Relaxed structures from a DFT study of CH3C adsorbed on Co/Si-terminated CoSi(100)

They can include metastable forms and reference structures, such as a clean host or a free molecule. Learned potentials proposed many of the starting structures, and made any amorphous part.

A slab (C2Co48H3Si48), relaxed in rev-vdW-DF2 with the first 48 atoms held:
101
Lattice="12.4992 0 0 -3.1248 9.3744 0 0 0 22.5" pbc="T T F"
Co 0 2.219 6
Co 6.25 2.219 6
Co 3.125 5.344 6
Co 9.374 5.344 6
Co 0 8.469 6
Co 6.25 8.469 6
Si 0.983 0 6.055
Si 7.232 0 6.055
Si 4.107 3.125 6.055
Si 10.357 3.125 6.055
Si 0.983 6.25 6.055
Si 7.232 6.25 6.055
Si 4.687 0.58 6.874
Si 10.937 0.58 6.874
Co 2.468 1.562 6.929
Co 8.718 1.562 6.929
Si 1.562 3.704 6.874
Si 7.812 3.704 6.874
Co -0.657 4.687 6.929
Co 5.593 4.687 6.929
Si -1.562 6.829 6.874
Si 4.687 6.829 6.874
Co 2.468 7.812 6.929
Co 8.718 7.812 6.929
Co 4.687 2.468 8.21
Co 10.937 2.468 8.21
Co 1.562 5.593 8.21
Co 7.812 5.593 8.21
Co -1.562 8.718 8.21
Co 4.687 8.718 8.21
Si 0.58 1.562 8.264
Si 6.829 1.562 8.264
Si 3.704 4.687 8.264
Si 9.954 4.687 8.264
Si 0.58 7.812 8.264
Si 6.829 7.812 8.264
Co 5.344 0 9.139
Co 11.594 0 9.139
Si 3.125 0.983 9.084
Si 9.374 0.983 9.084
Co 2.219 3.125 9.139
Co 8.469 3.125 9.139
Si 0 4.107 9.084
Si 6.25 4.107 9.084
Co -0.906 6.25 9.139
Co 5.344 6.25 9.139
Si 3.125 7.232 9.084
Si 9.374 7.232 9.084
Co 0.018 2.214 10.444
Co 6.262 2.218 10.428
Co 3.129 5.339 10.424
Co 9.385 5.333 10.427
Co 0.017 8.466 10.415
Co 6.255 8.467 10.422
Si 7.235 0.009 10.494
Si 4.107 3.127 10.491
Si 10.365 3.129 10.521
Si 7.229 6.246 10.491
Si 0.984 6.253 10.48
Si -2.132 9.36 10.462
Si 4.696 0.578 11.299
Si 10.935 0.568 11.301
Co 2.494 1.539 11.295
Co 8.751 1.547 11.316
Si 1.55 3.703 11.332
Si 7.819 3.699 11.304
Co -0.65 4.684 11.331
Co 5.603 4.661 11.308
Si -1.577 6.831 11.286
Si 4.686 6.819 11.3
Co 2.481 7.792 11.302
Co 8.724 7.791 11.287
Co 4.724 2.492 12.614
Co 7.851 5.62 12.608
Co 1.618 5.652 12.604
Co -1.515 8.744 12.594
Co 4.724 8.739 12.605
Si 0.642 1.443 12.731
Co 11.023 2.442 12.664
Si 6.864 1.559 12.845
Si 3.716 4.658 12.833
Si 0.615 7.834 12.832
Si 6.843 7.787 12.834
Si 9.986 4.702 12.883
Co 2.212 3.059 13.436
Co 8.464 3.087 13.41
Co 5.322 6.19 13.401
Co -0.969 6.331 13.423
Co 2.225 9.334 13.398
Co 8.407 9.302 13.416
Si 3.23 0.939 13.482
Si 9.435 0.945 13.485
Si 6.347 4.073 13.467
Si 3.218 7.203 13.469
Si 9.424 7.224 13.471
Si 0.041 4.379 13.562
C 0.222 2.659 14.137
C 0.053 2.187 15.571
H 0.207 1.097 15.665
H 11.547 2.422 15.955
H 0.787 2.678 16.233

A slab (C2Co48H3Si48), relaxed in rev-vdW-DF2 with the first 48 atoms held:
101
Lattice="12.4992 0 0 -3.1248 9.3744 0 0 0 22.5" pbc="T T F"
Co 0 2.219 6
Co 6.25 2.219 6
Co 3.125 5.344 6
Co 9.374 5.344 6
Co 0 8.469 6
Co 6.25 8.469 6
Si 0.983 0 6.055
Si 7.232 0 6.055
Si 4.107 3.125 6.055
Si 10.357 3.125 6.055
Si 0.983 6.25 6.055
Si 7.232 6.25 6.055
Si 4.687 0.58 6.874
Si 10.937 0.58 6.874
Co 2.468 1.562 6.929
Co 8.718 1.562 6.929
Si 1.562 3.704 6.874
Si 7.812 3.704 6.874
Co -0.657 4.687 6.929
Co 5.593 4.687 6.929
Si -1.562 6.829 6.874
Si 4.687 6.829 6.874
Co 2.468 7.812 6.929
Co 8.718 7.812 6.929
Co 4.687 2.468 8.21
Co 10.937 2.468 8.21
Co 1.562 5.593 8.21
Co 7.812 5.593 8.21
Co -1.562 8.718 8.21
Co 4.687 8.718 8.21
Si 0.58 1.562 8.264
Si 6.829 1.562 8.264
Si 3.704 4.687 8.264
Si 9.954 4.687 8.264
Si 0.58 7.812 8.264
Si 6.829 7.812 8.264
Co 5.344 0 9.139
Co 11.594 0 9.139
Si 3.125 0.983 9.084
Si 9.374 0.983 9.084
Co 2.219 3.125 9.139
Co 8.469 3.125 9.139
Si 0 4.107 9.084
Si 6.25 4.107 9.084
Co -0.906 6.25 9.139
Co 5.344 6.25 9.139
Si 3.125 7.232 9.084
Si 9.374 7.232 9.084
Co 0.011 2.208 10.427
Co 6.254 2.214 10.424
Co 3.142 5.341 10.415
Co 9.38 5.342 10.422
Co 0.018 8.464 10.444
Co 6.262 8.467 10.428
Si 0.991 0.004 10.521
Si 7.232 0.002 10.491
Si 4.109 3.128 10.48
Si 10.354 3.12 10.491
Si 0.993 6.234 10.462
Si 7.235 6.259 10.494
Si 4.675 0.578 11.332
Si 10.944 0.574 11.304
Co 8.728 1.536 11.308
Co 2.475 1.558 11.331
Si 1.548 3.706 11.286
Si 7.81 3.693 11.3
Co -0.65 4.665 11.287
Co 5.606 4.667 11.301
Si -1.563 6.817 11.301
Si 4.696 6.827 11.299
Co 2.494 7.789 11.295
Co 8.751 7.796 11.316
Co 4.743 2.528 12.604
Co 10.976 2.494 12.609
Co 1.61 5.619 12.594
Co 7.849 5.613 12.605
Co 4.724 8.741 12.614
Si 0.642 7.692 12.731
Co -1.477 8.691 12.663
Si 6.841 1.533 12.833
Si 3.74 4.709 12.831
Si 9.968 4.661 12.834
Si 6.864 7.808 12.845
Si 0.612 1.576 12.884
Co 8.447 3.064 13.401
Co 2.156 3.206 13.422
Co -0.968 6.176 13.416
Co 5.35 6.209 13.398
Co 2.211 9.309 13.435
Co 8.464 9.336 13.411
Si 9.472 0.947 13.467
Si 0.05 4.098 13.471
Si 6.343 4.078 13.469
Si 3.23 7.188 13.482
Si 9.435 7.193 13.485
Si 3.169 1.255 13.562
C 0.22 8.908 14.137
C 0.053 8.437 15.571
H 0.207 7.347 15.665
H -0.952 8.672 15.956
H 0.787 8.93 16.232

A slab (C2Co48H3Si48), relaxed in rev-vdW-DF2 with the first 48 atoms held:
101
Lattice="12.4992 0 0 -3.1248 9.3744 0 0 0 22.5" pbc="T T F"
Co 0 2.219 6
Co 6.25 2.219 6
Co 3.125 5.344 6
Co 9.374 5.344 6
Co 0 8.469 6
Co 6.25 8.469 6
Si 0.983 0 6.055
Si 7.232 0 6.055
Si 4.107 3.125 6.055
Si 10.357 3.125 6.055
Si 0.983 6.25 6.055
Si 7.232 6.25 6.055
Si 4.687 0.58 6.874
Si 10.937 0.58 6.874
Co 2.468 1.562 6.929
Co 8.718 1.562 6.929
Si 1.562 3.704 6.874
Si 7.812 3.704 6.874
Co -0.657 4.687 6.929
Co 5.593 4.687 6.929
Si -1.562 6.829 6.874
Si 4.687 6.829 6.874
Co 2.468 7.812 6.929
Co 8.718 7.812 6.929
Co 4.687 2.468 8.21
Co 10.937 2.468 8.21
Co 1.562 5.593 8.21
Co 7.812 5.593 8.21
Co -1.562 8.718 8.21
Co 4.687 8.718 8.21
Si 0.58 1.562 8.264
Si 6.829 1.562 8.264
Si 3.704 4.687 8.264
Si 9.954 4.687 8.264
Si 0.58 7.812 8.264
Si 6.829 7.812 8.264
Co 5.344 0 9.139
Co 11.594 0 9.139
Si 3.125 0.983 9.084
Si 9.374 0.983 9.084
Co 2.219 3.125 9.139
Co 8.469 3.125 9.139
Si 0 4.107 9.084
Si 6.25 4.107 9.084
Co -0.906 6.25 9.139
Co 5.344 6.25 9.139
Si 3.125 7.232 9.084
Si 9.374 7.232 9.084
Co 0.002 2.217 10.432
Co 6.265 2.216 10.428
Co 3.135 5.344 10.423
Co 9.386 5.337 10.428
Co 0.01 8.464 10.425
Co 6.261 8.472 10.417
Si 0.98 -0.001 10.492
Si 7.234 0.005 10.497
Si 4.11 3.13 10.487
Si 10.354 3.11 10.521
Si 0.98 6.253 10.495
Si 7.234 6.252 10.488
Si 4.688 0.571 11.301
Si 10.933 0.577 11.31
Co 2.495 1.54 11.295
Co 8.748 1.54 11.34
Si 1.569 3.703 11.3
Si 7.816 3.709 11.295
Co -0.645 4.651 11.326
Co 5.611 4.67 11.305
Si -1.565 6.82 11.306
Si 4.695 6.818 11.299
Co 2.488 7.791 11.312
Co 8.727 7.797 11.297
Co 4.721 2.501 12.604
Co 1.608 5.622 12.609
Co 7.861 5.642 12.612
Co -1.518 8.741 12.61
Co 4.723 8.72 12.619
Co 11.005 2.445 12.733
Si 0.673 1.558 12.795
Si 6.82 1.58 12.824
Si 3.74 4.687 12.843
Si 9.985 4.688 12.839
Si 0.609 7.804 12.843
Si 6.883 7.806 12.838
Co 11.627 0.023 13.435
Co 2.224 3.088 13.406
Co 8.425 3.125 13.384
Co -0.916 6.207 13.408
Co 5.339 6.211 13.408
Co 2.206 9.331 13.406
Si 9.214 0.916 13.546
Si 3.219 0.958 13.481
Si 0.107 4.078 13.487
Si 6.333 4.095 13.47
Si 3.209 7.194 13.476
Si 9.458 7.225 13.488
C 10.758 1.366 14.435
C 11.079 1.795 15.833
H -0.339 1.989 15.944
H 10.545 2.718 16.113
H 10.801 1.013 16.558
